Relaxed structures: Fm-3m BaS(100) on Pmn21 Te2SO7(010)

2 cells of BaS(100) on 1 of Te2SO7(010), with [011] along [001]; the film is strained by +1.8% and −2.3% in the plane and +0.4% along its normal. The learned potential PET-MAD placed the film on the substrate, for up to three pairs of terminations. DFT then relaxed up to 6 Å on each side of the interface, with the rest of the substrate held and the rest of the film rigid, and the same atoms of each slab alone.

The interface (12 Ba, 42 O, 18 S and 12 Te atoms), relaxed in r2SCAN+rVV10:
84
Lattice="4.5979 0 0 0 8.8242 0 0 0 56" pbc="T T F"
O 0.319 4.415 7.47
S 4.328 4.416 8.757
O 3.463 3.195 8.972
O 3.466 5.638 8.974
O 0.731 4.413 9.888
Te 2.303 2.673 10.741
Te 2.296 6.148 10.748
O 3.974 1.97 11.356
O 2.817 4.411 11.41
O 3.965 6.855 11.363
O 1.686 2.403 12.664
O 1.678 6.41 12.67
O 0.513 8.822 12.7
Te 4.594 1.777 13.27
Te 4.589 7.047 13.275
O 0.136 4.412 14.267
O 3.021 0 14.397
O 1.102 1.22 15.187
O 1.102 7.604 15.187
S 1.938 0 15.392
S 4.237 4.412 15.638
O 3.401 3.192 15.843
O 3.401 5.632 15.843
O 0.722 4.412 16.634
O 2.435 0 16.763
Te 2.282 2.643 17.741
Te 2.282 6.181 17.741
O 4.002 2.091 18.326
O 2.716 4.412 18.35
O 4.002 6.733 18.326
O 0.418 0 19.611
O 1.703 2.321 19.635
O 1.703 6.503 19.635
Te 4.58 1.769 20.22
Te 4.58 7.055 20.22
O 0.136 4.412 21.198
O 3.021 0 21.327
O 1.102 1.22 22.118
O 1.102 7.604 22.118
S 1.938 0 22.323
S 4.237 4.412 22.569
O 3.401 3.192 22.774
O 3.401 5.632 22.774
O 0.722 4.412 23.564
O 2.434 0 23.698
Te 2.278 2.641 24.682
Te 2.277 6.18 24.684
O 3.97 2.02 25.29
O 2.786 4.411 25.257
O 3.968 6.802 25.292
O 0.505 8.822 26.539
O 1.659 2.443 26.587
O 1.657 6.376 26.589
Te 4.586 1.741 27.186
Te 4.585 7.08 27.188
O 2.987 8.823 27.977
O 1.171 1.222 28.99
O 1.17 7.601 28.991
S 2.029 0 29.146
O 2.721 0.001 30.397
S 0.279 4.427 32.503
Ba 2.583 2.171 32.593
Ba 2.583 6.684 32.593
S 0.298 0.016 32.779
Ba 0.277 4.429 35.728
Ba 0.277 0.018 35.817
S 2.576 2.239 35.753
S 2.576 6.62 35.754
S 0.276 0.017 38.974
Ba 2.575 2.223 38.974
S 0.276 4.429 38.974
Ba 2.575 6.635 38.974
Ba 0.276 0.017 42.179
S 2.575 2.223 42.179
Ba 0.276 4.429 42.179
S 2.575 6.635 42.179
S 0.278 0.023 45.398
Ba 2.579 2.228 45.39
S 0.278 4.435 45.398
Ba 2.579 6.64 45.39
Ba 0.279 0.017 48.53
S 2.577 2.224 48.523
Ba 0.279 4.429 48.53
S 2.577 6.636 48.523

The strained slab of Fm-3m BaS(100) alone (12 Ba and 12 S atoms), relaxed in r2SCAN+rVV10:
24
Lattice="4.5979 0 0 0 8.8242 0 0 0 30.24" pbc="T T F"
S 0.262 0.025 7.171
Ba 2.562 2.228 7.165
S 0.262 4.437 7.173
Ba 2.562 6.642 7.164
Ba 0.261 0.023 10.306
S 2.559 2.231 10.3
Ba 0.26 4.435 10.305
S 2.559 6.644 10.3
S 0.26 0.021 13.519
Ba 2.559 2.227 13.519
S 0.26 4.433 13.519
Ba 2.559 6.639 13.519
Ba 0.26 0.021 16.724
S 2.559 2.227 16.724
Ba 0.26 4.433 16.724
S 2.559 6.639 16.724
S 0.261 0.027 19.944
Ba 2.562 2.232 19.935
S 0.261 4.439 19.944
Ba 2.562 6.644 19.935
Ba 0.263 0.021 23.076
S 2.561 2.228 23.069
Ba 0.263 4.433 23.076
S 2.561 6.64 23.069
